Relaxed structures from a DFT study of Si2H6 adsorbed on Si-terminated Mo3Si(110)

They can include metastable forms and reference structures, such as a clean host or a free molecule. Learned potentials proposed many of the starting structures, and made any amorphous part.

A slab (H6Mo48Si26), relaxed in rev-vdW-DF2 with the first 32 atoms held:
80
Lattice="11.9807 0 0 -3.9936 11.2955 0 0 0 25" pbc="T T F"
Si 5.99 0 6
Si 9.984 1.412 6
Si 1.997 2.824 6
Si 5.99 4.236 6
Si -1.997 5.648 6
Si 1.997 7.06 6
Si 5.99 8.472 6
Si -1.997 9.884 6
Mo 0.499 0.706 6.865
Mo 3.494 0.706 6.865
Mo -0.499 3.53 6.865
Mo 8.486 3.53 6.865
Mo 4.493 6.354 6.865
Mo 7.488 6.354 6.865
Mo 0.499 9.178 6.865
Mo 3.494 9.178 6.865
Mo 7.987 0.706 7.729
Mo 5.99 2.118 7.729
Mo 3.994 3.53 7.729
Mo 1.997 4.942 7.729
Mo 0 6.354 7.729
Mo -1.997 7.766 7.729
Mo 7.987 9.178 7.729
Mo 5.99 10.589 7.729
Mo 1.498 2.118 8.594
Mo 10.483 2.118 8.594
Mo 6.489 4.942 8.594
Mo 9.485 4.942 8.594
Mo 2.496 7.766 8.594
Mo 5.491 7.766 8.594
Mo -1.498 10.589 8.594
Mo 1.498 10.589 8.594
Si 0.02 0.006 9.443
Si 3.978 1.406 9.436
Si 7.994 2.83 9.424
Si -0.006 4.228 9.438
Si 3.994 5.659 9.439
Si 7.984 7.049 9.44
Si 3.983 9.877 9.426
Si 0.011 8.476 9.462
Mo 9.425 0.619 10.315
Mo 6.546 0.794 10.32
Mo 5.422 3.444 10.317
Mo 2.526 3.623 10.321
Mo 1.419 6.291 10.316
Mo -1.417 6.416 10.305
Mo -2.509 9.07 10.323
Mo 6.554 9.268 10.306
Mo 7.965 4.918 11.144
Mo 4.013 7.787 11.14
Mo 1.999 0.707 11.169
Mo -0.007 2.103 11.167
Mo 9.979 3.512 11.161
Mo 5.99 6.357 11.151
Mo 1.999 9.194 11.164
Mo 0.016 10.61 11.154
Mo 4.44 2.069 12.123
Mo 7.53 2.184 12.097
Mo 3.551 5.032 12.084
Mo 8.427 7.694 12.065
Mo 4.447 10.528 12.105
Mo 7.537 10.642 12.105
Mo 0.4 4.844 12.208
Mo -0.4 7.824 12.331
Si 9.956 5.711 12.63
Si 6.029 0.07 12.696
Si 9.938 1.337 12.691
Si 2.042 2.901 12.695
Si 5.935 4.173 12.689
Si 2.023 7.012 12.657
Si 6.038 8.54 12.683
Si -2.033 9.855 12.724
H 0.502 4.761 14.044
Si -0.047 6.301 14.4
H -1.676 10.289 14.384
Si -0.656 9.011 14.575
H 0.534 9.789 15.046
H -1.21 5.926 15.281
H 1.074 6.574 15.376
H -1.409 8.488 15.764

A slab (H6Mo48Si26), relaxed in rev-vdW-DF2 with the first 32 atoms held:
80
Lattice="11.9807 0 0 -3.9936 11.2955 0 0 0 25" pbc="T T F"
Si 5.99 0 6
Si 9.984 1.412 6
Si 1.997 2.824 6
Si 5.99 4.236 6
Si -1.997 5.648 6
Si 1.997 7.06 6
Si 5.99 8.472 6
Si -1.997 9.884 6
Mo 0.499 0.706 6.865
Mo 3.494 0.706 6.865
Mo -0.499 3.53 6.865
Mo 8.486 3.53 6.865
Mo 4.493 6.354 6.865
Mo 7.488 6.354 6.865
Mo 0.499 9.178 6.865
Mo 3.494 9.178 6.865
Mo 7.987 0.706 7.729
Mo 5.99 2.118 7.729
Mo 3.994 3.53 7.729
Mo 1.997 4.942 7.729
Mo 0 6.354 7.729
Mo -1.997 7.766 7.729
Mo 7.987 9.178 7.729
Mo 5.99 10.589 7.729
Mo 1.498 2.118 8.594
Mo 10.483 2.118 8.594
Mo 6.489 4.942 8.594
Mo 9.485 4.942 8.594
Mo 2.496 7.766 8.594
Mo 5.491 7.766 8.594
Mo -1.498 10.589 8.594
Mo 1.498 10.589 8.594
Si 0.001 0.012 9.438
Si 3.992 1.399 9.438
Si 7.993 2.831 9.44
Si -0.007 4.232 9.425
Si 4.011 5.656 9.441
Si 7.97 7.051 9.441
Si 0.008 8.477 9.427
Si 3.988 9.877 9.441
Mo 9.402 0.642 10.317
Mo 6.569 0.768 10.315
Mo 5.465 3.428 10.322
Mo 2.564 3.618 10.314
Mo 1.44 6.268 10.318
Mo -1.44 6.441 10.318
Mo -2.564 9.089 10.314
Mo 6.516 9.278 10.322
Mo 1.997 0.706 11.15
Mo 0.022 2.143 11.137
Mo -0.018 10.567 11.142
Mo 9.989 3.548 11.159
Mo 7.993 4.95 11.168
Mo 5.99 6.354 11.172
Mo 3.988 7.758 11.168
Mo 1.993 9.162 11.163
Mo 4.43 2.031 12.08
Mo 0.455 4.877 12.102
Mo 3.548 4.994 12.116
Mo 8.434 7.714 12.117
Mo -0.455 7.83 12.102
Mo 7.551 10.676 12.08
Mo 7.587 2.203 12.238
Mo 4.392 10.502 12.24
Si 5.969 0.06 12.648
Si 10.015 1.362 12.638
Si 2.046 2.888 12.687
Si 5.948 4.157 12.694
Si -1.953 5.719 12.693
Si 1.954 6.987 12.692
Si 6.034 8.551 12.695
Si -2.047 9.819 12.686
H 7.502 2.307 14.063
H 4.529 10.41 14.063
Si 8.052 0.723 14.395
H 6.864 0.43 15.278
H 10.584 2.421 15.534
H 10.845 0.013 15.818
Si 9.873 1.148 15.868
H 9.339 1.269 17.263

A slab (H6Mo48Si26), relaxed in rev-vdW-DF2 with the first 32 atoms held:
80
Lattice="11.9807 0 0 -3.9936 11.2955 0 0 0 25" pbc="T T F"
Si 5.99 0 6
Si 9.984 1.412 6
Si 1.997 2.824 6
Si 5.99 4.236 6
Si -1.997 5.648 6
Si 1.997 7.06 6
Si 5.99 8.472 6
Si -1.997 9.884 6
Mo 0.499 0.706 6.865
Mo 3.494 0.706 6.865
Mo -0.499 3.53 6.865
Mo 8.486 3.53 6.865
Mo 4.493 6.354 6.865
Mo 7.488 6.354 6.865
Mo 0.499 9.178 6.865
Mo 3.494 9.178 6.865
Mo 7.987 0.706 7.729
Mo 5.99 2.118 7.729
Mo 3.994 3.53 7.729
Mo 1.997 4.942 7.729
Mo 0 6.354 7.729
Mo -1.997 7.766 7.729
Mo 7.987 9.178 7.729
Mo 5.99 10.589 7.729
Mo 1.498 2.118 8.594
Mo 10.483 2.118 8.594
Mo 6.489 4.942 8.594
Mo 9.485 4.942 8.594
Mo 2.496 7.766 8.594
Mo 5.491 7.766 8.594
Mo -1.498 10.589 8.594
Mo 1.498 10.589 8.594
Si 0.008 0.005 9.427
Si 3.988 1.405 9.441
Si 7.989 2.836 9.438
Si -0.002 4.223 9.438
Si 4 5.655 9.44
Si 7.98 7.056 9.425
Si 0.018 8.48 9.441
Si 3.976 9.875 9.441
Mo 9.417 0.618 10.314
Mo 6.516 0.807 10.321
Mo 5.409 3.466 10.317
Mo 2.575 3.592 10.315
Mo 1.472 6.252 10.322
Mo -1.43 6.442 10.314
Mo -2.553 9.091 10.318
Mo 6.547 9.264 10.318
Mo -0.018 2.095 11.142
Mo 9.985 3.53 11.15
Mo 8.009 4.966 11.137
Mo 1.993 0.691 11.163
Mo 5.996 6.372 11.159
Mo 3.999 7.774 11.168
Mo 1.997 9.178 11.172
Mo -0.005 10.582 11.168
Mo 7.551 2.204 12.08
Mo 0.437 4.855 12.08
Mo 8.443 7.701 12.102
Mo -0.446 7.818 12.116
Mo 4.44 10.538 12.117
Mo 7.532 10.654 12.101
Mo 4.392 2.03 12.239
Mo 3.593 5.027 12.239
Si 1.975 2.883 12.648
Si 6.021 4.185 12.639
Si 6.034 0.079 12.695
Si 9.934 1.348 12.686
Si -1.948 5.711 12.687
Si 1.954 6.98 12.694
Si 6.034 8.543 12.693
Si -2.04 9.811 12.692
H 4.526 1.935 14.061
H 3.509 5.13 14.064
Si 4.057 3.545 14.394
H 2.868 3.252 15.277
H 6.611 5.216 15.533
H 6.83 2.806 15.831
Si 5.877 3.957 15.871
H 5.34 4.096 17.264

A slab (H6Mo48Si26), relaxed in rev-vdW-DF2 with the first 32 atoms held:
80
Lattice="11.9807 0 0 -3.9936 11.2955 0 0 0 25" pbc="T T F"
Si 5.99 0 6
Si 9.984 1.412 6
Si 1.997 2.824 6
Si 5.99 4.236 6
Si -1.997 5.648 6
Si 1.997 7.06 6
Si 5.99 8.472 6
Si -1.997 9.884 6
Mo 0.499 0.706 6.865
Mo 3.494 0.706 6.865
Mo -0.499 3.53 6.865
Mo 8.486 3.53 6.865
Mo 4.493 6.354 6.865
Mo 7.488 6.354 6.865
Mo 0.499 9.178 6.865
Mo 3.494 9.178 6.865
Mo 7.987 0.706 7.729
Mo 5.99 2.118 7.729
Mo 3.994 3.53 7.729
Mo 1.997 4.942 7.729
Mo 0 6.354 7.729
Mo -1.997 7.766 7.729
Mo 7.987 9.178 7.729
Mo 5.99 10.589 7.729
Mo 1.498 2.118 8.594
Mo 10.483 2.118 8.594
Mo 6.489 4.942 8.594
Mo 9.485 4.942 8.594
Mo 2.496 7.766 8.594
Mo 5.491 7.766 8.594
Mo -1.498 10.589 8.594
Mo 1.498 10.589 8.594
Si 0.004 0.011 9.434
Si 3.989 1.405 9.435
Si -0.009 4.223 9.432
Si 7.982 7.053 9.42
Si 0.009 8.479 9.434
Si 3.984 9.871 9.432
Si 7.983 2.828 9.455
Si 3.999 5.645 9.455
Mo 9.411 0.635 10.312
Mo 6.547 0.787 10.312
Mo 5.441 3.458 10.343
Mo 2.553 3.61 10.311
Mo 1.455 6.26 10.312
Mo -1.438 6.442 10.317
Mo -2.557 9.091 10.318
Mo 6.553 9.263 10.317
Mo 8.014 4.972 11.149
Mo 6.009 6.389 11.149
Mo 1.983 0.695 11.152
Mo 0.002 2.114 11.154
Mo 9.98 3.532 11.158
Mo 3.997 7.763 11.158
Mo 1.993 9.178 11.154
Mo -0.006 10.573 11.152
Mo 4.393 1.977 12.024
Mo 0.44 4.858 12.068
Mo 8.445 7.708 12.113
Mo -0.456 7.831 12.11
Mo 4.433 10.506 12.068
Mo 7.535 10.652 12.11
Mo 7.597 2.229 12.243
Mo 3.564 5.082 12.241
Si 6.044 0.076 12.68
Si 9.966 1.327 12.675
Si 2.051 2.901 12.681
Si 5.989 4.233 12.685
Si -1.944 5.715 12.691
Si 1.922 7.014 12.674
Si 6.036 8.544 12.691
Si -2.044 9.817 12.691
H 7.964 1.98 14.003
H 3.211 5.353 14.001
Si 7.038 3.278 14.582
Si 4.741 4.909 14.582
H 8.092 4.132 15.212
H 5.196 6.188 15.208
H 6.302 2.491 15.612
H 4.241 3.956 15.614

A slab (H6Mo48Si26), relaxed in rev-vdW-DF2 with the first 32 atoms held:
80
Lattice="11.9807 0 0 -3.9936 11.2955 0 0 0 25" pbc="T T F"
Si 5.99 0 6
Si 9.984 1.412 6
Si 1.997 2.824 6
Si 5.99 4.236 6
Si -1.997 5.648 6
Si 1.997 7.06 6
Si 5.99 8.472 6
Si -1.997 9.884 6
Mo 0.499 0.706 6.865
Mo 3.494 0.706 6.865
Mo -0.499 3.53 6.865
Mo 8.486 3.53 6.865
Mo 4.493 6.354 6.865
Mo 7.488 6.354 6.865
Mo 0.499 9.178 6.865
Mo 3.494 9.178 6.865
Mo 7.987 0.706 7.729
Mo 5.99 2.118 7.729
Mo 3.994 3.53 7.729
Mo 1.997 4.942 7.729
Mo 0 6.354 7.729
Mo -1.997 7.766 7.729
Mo 7.987 9.178 7.729
Mo 5.99 10.589 7.729
Mo 1.498 2.118 8.594
Mo 10.483 2.118 8.594
Mo 6.489 4.942 8.594
Mo 9.485 4.942 8.594
Mo 2.496 7.766 8.594
Mo 5.491 7.766 8.594
Mo -1.498 10.589 8.594
Mo 1.498 10.589 8.594
Si 0.002 0.02 9.441
Si 3.989 1.404 9.44
Si 7.992 2.832 9.44
Si -0.003 4.216 9.441
Si 4.005 5.653 9.438
Si 7.986 7.052 9.425
Si 0.002 8.481 9.427
Si 3.982 9.878 9.438
Mo 9.397 0.648 10.322
Mo 6.522 0.802 10.315
Mo 5.458 3.431 10.317
Mo 2.582 3.589 10.321
Mo 1.437 6.261 10.314
Mo -1.435 6.437 10.318
Mo -2.558 9.095 10.318
Mo 6.55 9.271 10.314
Mo 6.006 6.383 11.137
Mo 3.993 7.766 11.15
Mo 1.982 9.153 11.143
Mo 1.991 0.698 11.168
Mo 0 2.118 11.172
Mo 9.989 3.538 11.169
Mo 8.002 4.953 11.159
Mo -0.013 10.581 11.163
Mo 0.468 4.875 12.117
Mo 3.554 5.029 12.081
Mo 8.44 7.703 12.102
Mo -0.453 7.829 12.101
Mo 4.432 10.502 12.08
Mo 7.519 10.658 12.116
Mo 4.442 1.993 12.238
Mo 7.534 2.24 12.239
Si 6.054 -0.001 12.648
Si 5.932 4.248 12.637
Si 9.923 1.346 12.695
Si 2.057 2.891 12.695
Si -1.944 5.712 12.693
Si 1.953 6.991 12.686
Si 6.034 8.539 12.687
Si -2.051 9.819 12.692
H 4.306 2.089 14.059
H 7.656 2.198 14.066
Si 5.979 2.187 14.394
H 6.1 0.971 15.28
H 6.713 5.141 15.55
H 4.349 4.585 15.771
Si 5.741 4.047 15.86
H 5.994 3.588 17.264
